Relaxed structures from a DFT study of S on N's site at the threading edge (a-type) dislocation in GaN (P63mc)

They can include metastable forms and reference structures, such as a clean host or a free molecule. Learned potentials proposed many of the starting structures, and made any amorphous part.

The defect in the dipole's cell (Ga340N339S, net moment 1 μB), relaxed in r2SCAN:
680
Lattice="27.1054 0 -0.0001 1.511 27.6512 -0.0001 0 0 10.3674" pbc="T T T"
Ga 16.184 1.616 0
Ga 19.518 1.551 0
Ga 22.856 1.598 -0.001
Ga 12.808 1.784 0.002
Ga 26.246 1.755 -0.001
Ga 2.554 1.94 0
Ga 9.418 1.957 0.001
Ga 4.12 4.736 0
Ga 7.862 4.759 0.002
Ga 19.521 7.011 -0.001
Ga 16.334 7.075 -0.001
Ga 17.974 9.806 0.003
Ga 21.074 9.769 0.001
Ga 24.167 9.841 0
Ga 14.91 9.943 0.003
Ga 11.896 10.133 0.003
Ga 19.521 12.541 0.003
Ga 16.493 12.687 0.005
Ga 13.501 12.897 0.004
Ga 10.527 13.124 0.002
Ga 7.516 13.285 0
Ga 18.037 15.4 0.005
Ga 15.072 15.665 0.007
Ga 12.076 15.863 0.006
Ga 9.047 16.014 0.004
Ga 5.974 16.054 0.001
Ga 16.705 18.425 0.014
Ga 13.679 18.608 0.011
Ga 10.614 18.749 0.007
Ga 4.392 18.796 0.001
Ga 7.509 18.817 0.004
Ga 15.449 21.314 0.01
Ga 26.616 21.354 0
Ga 9.104 21.549 0.003
Ga 12.291 21.46 0.006
Ga 5.903 21.564 0.001
Ga 21.017 23.676 0.013
Ga 24.567 23.926 -0.001
Ga 17.462 23.97 0.01
Ga 14.108 24.103 0.007
Ga 10.791 24.241 0.003
Ga 4.204 24.253 -0.001
Ga 7.502 24.294 0.001
Ga 19.338 26.493 0.002
Ga 22.716 26.485 0
Ga 15.914 26.692 0.006
Ga 26.143 26.67 0.001
Ga 2.446 26.851 0
Ga 12.537 26.855 0.004
Ga 5.833 27.002 0
Ga 9.167 27.003 0.001
Ga 19.618 17.971 0.062
Ga 18.482 21.264 0.082
N 17.977 9.815 1.948
N 21.077 9.775 1.945
N 24.171 9.851 1.943
N 27.212 10.046 1.941
N 11.878 10.147 1.948
N 3.036 10.373 1.922
N 8.943 10.42 1.926
N 5.989 10.65 1.9
N 19.526 12.558 1.938
N 22.576 12.573 1.933
N 16.502 12.703 1.946
N 25.586 12.765 1.936
N 13.509 12.917 1.949
N 1.439 13.062 1.933
N 10.534 13.137 1.941
N 4.44 13.291 1.929
N 7.528 13.314 1.931
N 21.04 15.284 1.911
N 18.042 15.425 1.938
N 24.029 15.459 1.925
N 26.98 15.777 1.933
N 12.086 15.882 1.948
N 2.892 15.988 1.937
N 9.058 16.033 1.943
N 5.973 16.069 1.94
N 22.485 18.117 1.895
N 25.376 18.491 1.92
N 1.297 18.695 1.938
N 4.39 18.803 1.944
N 7.511 18.824 1.948
N 23.491 21.168 1.928
N 19.518 1.528 1.965
N 16.187 1.589 1.967
N 22.853 1.57 1.965
N 26.248 1.726 1.964
N 12.808 1.756 1.967
N 2.558 1.914 1.967
N 9.415 1.934 1.969
N 5.991 2.094 1.974
N 17.88 4.277 1.961
N 21.161 4.261 1.96
N 24.469 4.331 1.96
N 14.584 4.374 1.963
N 0.728 4.493 1.963
N 11.238 4.542 1.966
N 4.166 4.708 1.972
N 7.814 4.732 1.974
N 19.523 7.007 1.954
N 22.731 7.026 1.953
N 16.322 7.074 1.956
N 25.953 7.138 1.953
N 13.12 7.215 1.958
N 2.092 7.356 1.951
N 9.891 7.417 1.955
N 5.212 7.796 1.951
N 6.78 7.809 1.952
N 14.906 9.955 1.95
N 15.081 15.686 1.952
N 19.562 18.086 1.954
N 16.682 18.443 1.951
N 13.674 18.626 1.953
N 10.617 18.761 1.95
N 18.512 21.182 2.006
N 15.448 21.312 1.963
N 26.611 21.348 1.952
N 2.697 21.49 1.951
N 9.105 21.545 1.956
N 12.291 21.458 1.959
N 5.903 21.558 1.954
N 21.018 23.63 1.983
N 17.479 23.908 1.975
N 24.567 23.899 1.964
N 14.113 24.077 1.967
N 27.967 24.088 1.959
N 4.203 24.232 1.96
N 10.795 24.223 1.964
N 7.503 24.278 1.961
N 19.341 26.459 1.973
N 22.71 26.454 1.971
N 26.142 26.636 1.965
N 15.922 26.652 1.97
N 2.445 26.819 1.963
N 12.541 26.827 1.967
N 5.829 26.976 1.966
N 9.173 26.978 1.968
Ga 19.893 19.95 2.457
Ga 22.139 19.95 2.458
Ga 17.846 0.673 2.593
Ga 21.189 0.666 2.592
Ga 14.461 0.84 2.596
Ga 24.583 0.822 2.593
Ga 0.887 1.004 2.594
Ga 11.076 1.015 2.596
Ga 4.305 1.177 2.592
Ga 7.674 1.181 2.592
Ga 16.214 3.439 2.593
Ga 19.518 3.377 2.593
Ga 22.827 3.418 2.592
Ga 12.876 3.596 2.594
Ga 26.183 3.563 2.592
Ga 2.481 3.753 2.597
Ga 9.494 3.777 2.598
Ga 5.992 3.972 2.598
Ga 17.907 6.121 2.594
Ga 21.133 6.103 2.592
Ga 14.684 6.218 2.593
Ga 24.371 6.172 2.591
Ga 0.528 6.329 2.59
Ga 11.447 6.383 2.593
Ga 3.818 6.532 2.592
Ga 8.174 6.557 2.595
Ga 19.519 8.846 2.595
Ga 16.401 8.916 2.597
Ga 22.649 8.864 2.594
Ga 25.758 8.974 2.594
Ga 13.323 9.058 2.598
Ga 1.702 9.182 2.595
Ga 10.291 9.249 2.598
Ga 4.612 9.552 2.589
Ga 7.378 9.571 2.59
Ga 17.98 11.646 2.597
Ga 21.059 11.604 2.592
Ga 24.135 11.682 2.591
Ga 14.944 11.797 2.598
Ga 27.157 11.888 2.59
Ga 11.946 11.998 2.596
Ga 3.01 12.194 2.59
Ga 8.974 12.241 2.594
Ga 5.99 12.405 2.592
Ga 19.513 14.375 2.592
Ga 22.579 14.39 2.585
Ga 16.495 14.534 2.599
Ga 25.591 14.598 2.585
Ga 13.521 14.765 2.597
Ga 1.444 14.894 2.587
Ga 10.528 14.968 2.596
Ga 4.45 15.095 2.593
Ga 7.508 15.118 2.595
Ga 21.046 17.076 2.576
Ga 18.035 17.238 2.609
Ga 24.026 17.285 2.568
Ga 15.117 17.532 2.6
Ga 26.948 17.614 2.582
Ga 12.106 17.718 2.598
Ga 2.87 17.81 2.59
Ga 5.956 17.889 2.593
Ga 9.049 17.855 2.596
Ga 16.923 20.261 2.626
Ga 25.112 20.305 2.578
Ga 1.141 20.518 2.588
Ga 13.824 20.458 2.601
Ga 4.318 20.629 2.59
Ga 10.675 20.591 2.595
Ga 7.502 20.652 2.593
Ga 19.131 22.943 2.609
Ga 22.915 22.924 2.582
Ga 15.735 23.132 2.594
Ga 26.33 23.159 2.584
Ga 2.57 23.316 2.587
Ga 12.415 23.289 2.594
Ga 5.865 23.39 2.59
Ga 9.136 23.379 2.592
Ga 21.026 25.539 2.59
Ga 17.58 25.737 2.6
Ga 24.474 25.728 2.592
Ga 14.189 25.91 2.596
Ga 27.889 25.916 2.591
Ga 4.168 26.069 2.591
Ga 7.501 26.119 2.592
Ga 10.826 26.063 2.594
N 17.911 6.125 4.547
N 21.126 6.11 4.546
N 14.709 6.218 4.546
N 24.347 6.177 4.543
N 0.447 6.321 4.54
N 11.533 6.369 4.543
N 3.562 6.49 4.521
N 8.438 6.513 4.523
N 19.515 8.84 4.539
N 16.403 8.906 4.541
N 22.643 8.858 4.537
N 13.341 9.043 4.54
N 25.742 8.963 4.534
N 1.665 9.162 4.53
N 10.334 9.226 4.535
N 4.541 9.537 4.501
N 7.455 9.556 4.503
N 17.968 11.63 4.536
N 21.057 11.591 4.532
N 24.143 11.666 4.528
N 14.938 11.783 4.54
N 27.163 11.873 4.529
N 11.944 11.979 4.539
N 3.008 12.188 4.521
N 8.981 12.235 4.526
N 5.992 12.37 4.511
N 19.499 14.347 4.524
N 22.591 14.363 4.517
N 16.491 14.526 4.538
N 25.6 14.587 4.522
N 13.516 14.747 4.542
N 1.452 14.883 4.526
N 10.523 14.957 4.536
N 4.458 15.079 4.526
N 7.503 15.102 4.529
N 21.04 16.999 4.484
N 18.069 17.241 4.532
N 24.006 17.279 4.494
N 15.14 17.52 4.547
N 26.933 17.605 4.526
N 12.114 17.708 4.545
N 2.866 17.802 4.533
N 9.048 17.847 4.54
N 5.953 17.883 4.536
N 20.239 19.86 4.53
N 21.817 19.864 4.512
N 24.959 20.297 4.529
N 28.196 20.518 4.542
N 4.303 20.633 4.544
N 7.502 20.655 4.546
N 17.841 0.696 4.561
N 21.192 0.693 4.559
N 14.463 0.86 4.559
N 24.582 0.851 4.556
N 0.885 1.033 4.557
N 11.078 1.037 4.56
N 4.311 1.21 4.562
N 7.671 1.211 4.563
N 19.516 3.393 4.554
N 22.825 3.438 4.553
N 16.215 3.455 4.554
N 12.885 3.61 4.555
N 26.174 3.583 4.553
N 2.468 3.768 4.56
N 9.509 3.786 4.562
N 5.993 4.032 4.574
N 17.098 20.248 4.568
N 13.884 20.453 4.558
N 10.692 20.591 4.551
N 19.191 22.959 4.571
N 22.86 22.959 4.553
N 15.764 23.136 4.563
N 26.305 23.173 4.551
N 2.561 23.333 4.55
N 12.426 23.299 4.557
N 5.862 23.404 4.551
N 9.138 23.391 4.553
N 21.026 25.573 4.569
N 17.59 25.751 4.566
N 24.467 25.754 4.559
N 14.195 25.928 4.56
N 27.884 25.943 4.555
N 4.17 26.096 4.556
N 7.502 26.14 4.556
N 10.825 26.085 4.559
Ga 4.885 7.713 5.085
Ga 7.111 7.732 5.088
Ga 22.424 18.099 5.147
Ga 16.185 1.614 5.185
Ga 19.518 1.55 5.183
Ga 22.856 1.599 5.183
Ga 12.812 1.777 5.185
Ga 26.245 1.753 5.183
Ga 2.553 1.938 5.183
Ga 9.42 1.954 5.185
Ga 5.991 2.127 5.181
Ga 17.88 4.291 5.183
Ga 21.159 4.277 5.182
Ga 24.462 4.349 5.18
Ga 14.59 4.388 5.182
Ga 0.708 4.507 5.178
Ga 11.259 4.551 5.179
Ga 4.12 4.736 5.184
Ga 7.863 4.758 5.186
Ga 19.521 7.011 5.183
Ga 22.718 7.031 5.181
Ga 16.334 7.075 5.183
Ga 25.909 7.141 5.178
Ga 13.166 7.212 5.181
Ga 1.946 7.349 5.178
Ga 10.042 7.405 5.181
Ga 17.974 9.806 5.187
Ga 21.074 9.77 5.184
Ga 24.166 9.845 5.183
Ga 14.911 9.945 5.187
Ga 27.196 10.038 5.182
Ga 11.896 10.133 5.187
Ga 3.014 10.372 5.178
Ga 8.969 10.418 5.181
Ga 5.991 10.574 5.167
Ga 19.521 12.541 5.187
Ga 22.584 12.559 5.182
Ga 16.497 12.693 5.189
Ga 25.593 12.757 5.179
Ga 13.502 12.898 5.188
Ga 1.447 13.053 5.179
Ga 10.528 13.125 5.186
Ga 4.454 13.264 5.181
Ga 7.516 13.286 5.184
Ga 21.043 15.248 5.185
Ga 18.053 15.418 5.194
Ga 24.027 15.459 5.172
Ga 15.077 15.666 5.191
Ga 26.987 15.763 5.177
Ga 12.079 15.865 5.19
Ga 2.9 15.971 5.182
Ga 9.047 16.015 5.188
Ga 5.971 16.055 5.185
Ga 19.651 18.084 5.155
Ga 16.724 18.415 5.209
Ga 25.337 18.472 5.179
Ga 13.693 18.608 5.195
Ga 1.279 18.681 5.182
Ga 10.619 18.749 5.191
Ga 4.382 18.795 5.185
Ga 7.507 18.817 5.187
Ga 18.82 21.128 5.151
Ga 23.229 21.131 5.156
Ga 15.549 21.297 5.196
Ga 26.517 21.334 5.172
Ga 2.666 21.491 5.18
Ga 9.111 21.547 5.187
Ga 12.322 21.455 5.189
Ga 5.895 21.561 5.184
Ga 21.029 23.694 5.199
Ga 17.505 23.909 5.196
Ga 24.55 23.911 5.187
Ga 14.127 24.087 5.189
Ga 27.954 24.103 5.182
Ga 4.199 24.248 5.183
Ga 10.798 24.236 5.186
Ga 7.502 24.291 5.185
Ga 19.341 26.491 5.187
Ga 22.717 26.489 5.184
Ga 15.927 26.672 5.189
Ga 26.139 26.664 5.185
Ga 2.442 26.846 5.184
Ga 12.543 26.848 5.187
Ga 5.832 26.999 5.183
Ga 9.169 27 5.184
N 22.51 18.075 7.048
N 19.517 1.527 7.149
N 22.853 1.57 7.149
N 26.248 1.726 7.147
N 12.809 1.755 7.15
N 17.879 4.277 7.145
N 21.161 4.261 7.143
N 24.468 4.331 7.144
N 14.584 4.374 7.147
N 0.728 4.493 7.146
N 11.238 4.542 7.149
N 19.523 7.007 7.138
N 22.731 7.026 7.137
N 16.322 7.075 7.14
N 25.953 7.138 7.137
N 13.12 7.215 7.141
N 2.092 7.356 7.134
N 9.891 7.417 7.138
N 5.212 7.796 7.134
N 6.78 7.809 7.136
N 17.977 9.816 7.132
N 21.077 9.775 7.128
N 24.171 9.85 7.126
N 14.907 9.957 7.134
N 27.213 10.044 7.124
N 11.879 10.148 7.131
N 3.036 10.372 7.106
N 8.943 10.421 7.109
N 5.989 10.65 7.084
N 19.527 12.559 7.122
N 22.576 12.573 7.116
N 16.505 12.708 7.129
N 25.589 12.761 7.117
N 13.511 12.919 7.133
N 1.44 13.061 7.118
N 10.535 13.138 7.125
N 4.441 13.291 7.112
N 7.529 13.314 7.114
N 21.041 15.285 7.106
N 18.051 15.437 7.126
N 24.037 15.45 7.101
N 15.084 15.69 7.135
N 26.983 15.776 7.118
N 12.088 15.882 7.132
N 2.893 15.988 7.12
N 9.06 16.033 7.127
N 5.974 16.069 7.123
N 19.588 18.113 7.074
N 16.694 18.446 7.145
N 25.38 18.492 7.114
N 13.682 18.625 7.137
N 1.3 18.695 7.121
N 4.392 18.803 7.127
N 7.513 18.824 7.131
N 10.621 18.761 7.134
N 18.586 21.162 7.09
N 23.518 21.18 7.069
N 15.474 21.311 7.141
N 26.62 21.351 7.115
N 2.7 21.491 7.13
N 9.109 21.545 7.138
N 12.301 21.457 7.14
N 5.906 21.558 7.135
N 14.115 24.075 7.149
N 27.969 24.089 7.142
N 4.204 24.232 7.143
N 10.797 24.222 7.147
N 7.505 24.278 7.145
N 26.142 26.637 7.148
N 2.445 26.82 7.146
N 12.542 26.826 7.15
N 5.83 26.976 7.15
N 16.188 1.588 7.151
N 2.558 1.914 7.15
N 9.415 1.934 7.152
N 5.991 2.094 7.158
N 4.166 4.708 7.155
N 7.815 4.732 7.157
N 21.023 23.624 7.179
N 17.483 23.895 7.158
N 24.57 23.899 7.151
N 19.344 26.457 7.159
N 22.71 26.453 7.156
N 15.924 26.648 7.151
N 9.173 26.978 7.151
Ga 19.991 19.968 7.489
Ga 22.245 19.9 7.644
Ga 21.047 17.088 7.745
Ga 17.846 0.671 7.777
Ga 21.188 0.665 7.776
Ga 14.462 0.838 7.778
Ga 24.584 0.823 7.776
Ga 0.887 1.004 7.777
Ga 11.076 1.015 7.779
Ga 4.306 1.177 7.775
Ga 7.675 1.181 7.776
Ga 16.215 3.439 7.777
Ga 19.517 3.377 7.776
Ga 22.827 3.418 7.775
Ga 12.876 3.596 7.777
Ga 26.183 3.564 7.776
Ga 2.481 3.753 7.78
Ga 9.494 3.776 7.781
Ga 5.992 3.972 7.781
Ga 17.907 6.121 7.777
Ga 21.133 6.103 7.776
Ga 14.685 6.218 7.777
Ga 24.371 6.172 7.775
Ga 0.528 6.329 7.774
Ga 11.447 6.383 7.776
Ga 3.818 6.531 7.775
Ga 8.174 6.557 7.778
Ga 19.519 8.846 7.779
Ga 16.402 8.916 7.781
Ga 22.649 8.863 7.777
Ga 25.758 8.974 7.777
Ga 13.324 9.059 7.781
Ga 1.703 9.181 7.778
Ga 10.292 9.249 7.782
Ga 4.612 9.552 7.773
Ga 7.379 9.571 7.773
Ga 17.98 11.648 7.78
Ga 21.059 11.604 7.776
Ga 24.136 11.682 7.773
Ga 14.946 11.8 7.781
Ga 27.159 11.885 7.772
Ga 11.947 11.999 7.779
Ga 3.011 12.193 7.774
Ga 8.974 12.241 7.777
Ga 5.99 12.405 7.775
Ga 19.514 14.375 7.776
Ga 22.585 14.39 7.766
Ga 16.5 14.542 7.779
Ga 25.597 14.591 7.766
Ga 13.524 14.767 7.781
Ga 1.447 14.893 7.771
Ga 10.53 14.969 7.779
Ga 4.452 15.095 7.776
Ga 7.51 15.118 7.778
Ga 18.071 17.263 7.774
Ga 24.039 17.267 7.759
Ga 15.127 17.535 7.787
Ga 26.955 17.613 7.768
Ga 12.111 17.719 7.781
Ga 2.873 17.81 7.774
Ga 5.958 17.889 7.776
Ga 9.052 17.856 7.779
Ga 16.974 20.276 7.771
Ga 25.134 20.317 7.76
Ga 1.147 20.52 7.764
Ga 13.838 20.459 7.774
Ga 4.321 20.63 7.771
Ga 10.68 20.592 7.776
Ga 7.504 20.652 7.775
Ga 19.122 22.92 7.79
Ga 22.927 22.909 7.777
Ga 15.734 23.132 7.777
Ga 26.336 23.158 7.765
Ga 2.572 23.317 7.77
Ga 12.416 23.288 7.776
Ga 5.866 23.39 7.773
Ga 9.137 23.379 7.775
Ga 21.027 25.532 7.777
Ga 17.582 25.732 7.775
Ga 24.475 25.728 7.773
Ga 14.19 25.909 7.777
Ga 27.89 25.917 7.773
Ga 4.169 26.07 7.774
Ga 7.502 26.119 7.775
Ga 10.827 26.063 7.776
N 22.502 19.751 9.558
N 17.843 0.697 9.745
N 21.191 0.69 9.743
N 14.458 0.873 9.741
N 24.583 0.855 9.739
N 0.887 1.036 9.741
N 11.075 1.042 9.743
N 4.311 1.212 9.746
N 7.67 1.214 9.747
N 19.517 3.393 9.737
N 22.824 3.437 9.736
N 16.215 3.456 9.738
N 12.883 3.614 9.738
N 26.174 3.584 9.736
N 2.469 3.769 9.744
N 9.508 3.788 9.746
N 17.911 6.126 9.73
N 21.126 6.109 9.729
N 14.709 6.219 9.73
N 24.346 6.176 9.727
N 0.447 6.32 9.723
N 11.532 6.37 9.726
N 3.563 6.49 9.704
N 8.438 6.514 9.706
N 19.515 8.84 9.723
N 16.403 8.906 9.724
N 22.643 8.857 9.72
N 13.341 9.042 9.723
N 25.743 8.96 9.717
N 1.667 9.159 9.713
N 10.334 9.226 9.718
N 4.542 9.536 9.684
N 7.455 9.555 9.686
N 17.969 11.631 9.719
N 21.057 11.59 9.715
N 24.146 11.661 9.712
N 14.936 11.779 9.722
N 27.171 11.863 9.712
N 11.943 11.978 9.723
N 3.011 12.185 9.704
N 8.981 12.234 9.709
N 5.993 12.368 9.695
N 19.501 14.35 9.709
N 22.602 14.355 9.698
N 16.48 14.517 9.718
N 25.623 14.561 9.704
N 13.512 14.745 9.725
N 1.462 14.877 9.71
N 10.521 14.956 9.72
N 4.463 15.077 9.71
N 7.504 15.1 9.713
N 21.059 17.014 9.673
N 18.049 17.227 9.707
N 24.074 17.217 9.686
N 15.128 17.518 9.732
N 26.967 17.595 9.708
N 12.106 17.705 9.727
N 2.881 17.798 9.716
N 9.046 17.845 9.723
N 5.958 17.881 9.719
N 16.955 20.277 9.733
N 25.144 20.316 9.712
N 1.152 20.52 9.721
N 13.828 20.453 9.733
N 4.322 20.633 9.726
N 10.676 20.59 9.731
N 7.502 20.654 9.729
N 22.896 22.945 9.748
N 15.734 23.153 9.749
N 26.33 23.185 9.736
N 2.571 23.338 9.734
N 12.414 23.304 9.741
N 5.865 23.406 9.735
N 9.135 23.393 9.737
N 17.572 25.79 9.741
N 24.472 25.762 9.741
N 14.187 25.94 9.743
N 27.89 25.952 9.738
N 4.172 26.1 9.739
N 7.502 26.142 9.74
N 10.822 26.089 9.742
N 5.993 4.033 9.757
S 20.204 20.053 9.849
N 19.1 23.005 9.762
N 21.024 25.561 9.754
Ga 4.886 7.713 10.269
Ga 7.111 7.732 10.272
Ga 25.376 18.471 10.347
Ga 5.991 2.129 10.365
Ga 17.88 4.292 10.366
Ga 21.159 4.277 10.366
Ga 24.462 4.349 10.364
Ga 14.59 4.388 10.365
Ga 0.708 4.507 10.361
Ga 11.257 4.553 10.363
Ga 22.718 7.03 10.365
Ga 25.909 7.139 10.362
Ga 13.166 7.212 10.364
Ga 1.947 7.347 10.362
Ga 10.041 7.406 10.365
Ga 27.199 10.032 10.366
Ga 3.015 10.37 10.361
Ga 8.969 10.417 10.364
Ga 5.991 10.573 10.351
Ga 22.586 12.553 10.366
Ga 25.602 12.742 10.364
Ga 1.45 13.049 10.362
Ga 4.456 13.262 10.365
Ga 21.056 15.242 10.358
Ga 24.056 15.423 10.362
Ga 26.997 15.757 10.359
Ga 2.906 15.969 10.366
Ga 22.505 18.045 10.353
Ga 1.301 18.683 10.365
Ga 23.449 21.15 10.357
Ga 2.698 21.497 10.366
Ga 27.967 24.117 10.366
